Relaxed crystal structures

SnGeO3 (R-3), relaxed in HSE06:
{"group": "R-3", "cell": {"a": 4.933, "c": 23.105}, "sites": [["Sn", "6c", 0, 0, 0.095], ["Ge", "6c", 0, 0, 0.3333], ["O", "18f", -0.0002, 0.3635, 0.9551]]}

GeSbTe3 (R-3), relaxed in HSE06:
{"group": "R-3", "cell": {"a": 7.277, "c": 22.896}, "sites": [["Ge", "6c", 0, 0, 0.0525], ["Sb", "6c", 0, 0, 0.333], ["Te", "18f", 0.0015, 0.3408, 0.9144]]}

GeAsTe3 (R-3), relaxed in HSE06:
{"group": "R-3", "cell": {"a": 7.091, "c": 25.665}, "sites": [["Ge", "6c", 0, 0, 0.0469], ["As", "6c", 0, 0, 0.3122], ["Te", "18f", 0.0258, 0.3572, 0.9199]]}

SnSbTe3 (R-3), relaxed in HSE06:
{"group": "R-3", "cell": {"a": 7.426, "c": 22.925}, "sites": [["Sn", "6c", 0, 0, 0.0596], ["Sb", "6c", 0, 0, 0.3299], ["Te", "18f", 0.0057, 0.3648, 0.9119]]}

SnPTe3 (R-3), relaxed in r2SCAN:
{"group": "R-3", "cell": {"a": 7.406, "c": 22.338}, "sites": [["P", "6c", 0, 0, 0.0505], ["Sn", "6c", 0, 0, 0.3153], ["Te", "18f", -0.0742, 0.2759, 0.9171]]}

Sn2P2Se6 (R-3), relaxed in HSE06:
{"group": "R-3", "cell": {"a": 6.913, "c": 22.456}, "sites": [["P", "6c", 0, 0, 0.0495], ["Sn", "6c", 0, 0, 0.3168], ["Se", "18f", -0.0742, 0.2605, 0.9224]]}

Pb2P2Se6 (R-3), relaxed in r2SCAN:
{"group": "R-3", "cell": {"a": 6.983, "c": 20.849}, "sites": [["P", "6c", 0, 0, 0.0541], ["Pb", "6c", 0, 0, 0.3104], ["Se", "18f", -0.0701, 0.2594, 0.9148]]}

SiAsTe3 (R-3), relaxed in HSE06:
{"group": "R-3", "cell": {"a": 7.002, "c": 24.845}, "sites": [["Si", "6c", 0, 0, 0.0461], ["As", "6c", 0, 0, 0.3159], ["Te", "18f", 0.0185, 0.3485, 0.921]]}

GeSbTe3 (Pc), relaxed in HSE06:
{"group": "Pc", "cell": {"a": 7.652, "b": 8.731, "c": 13.676, "beta": 123.32}, "sites": [["Sb", "2a", 0, 0.0917, 0], ["Sb", "2a", 0.4463, 0.3633, 0.4525], ["Ge", "2a", 0.8704, 0.1471, 0.2449], ["Ge", "2a", 0.8476, 0.3452, 0.3637], ["Te", "2a", 0.0913, 0.5543, 0.3697], ["Te", "2a", 0.2605, 0.0729, 0.3622], ["Te", "2a", 0.4783, 0.463, 0.2687], ["Te", "2a", 0.689, 0.9082, 0.2602], ["Te", "2a", 0.7096, 0.2424, 0.0349], ["Te", "2a", 0.9539, 0.2135, 0.5588]]}

GeSbTe3 (P-31m), relaxed in HSE06:
{"group": "P-31m", "cell": {"a": 7.272, "c": 7.626}, "sites": [["Ge", "2e", 0, 0, 0.1574], ["Sb", "2c", "1/3", "2/3", 0], ["Te", "6k", 0.34, 0, 0.2575]]}
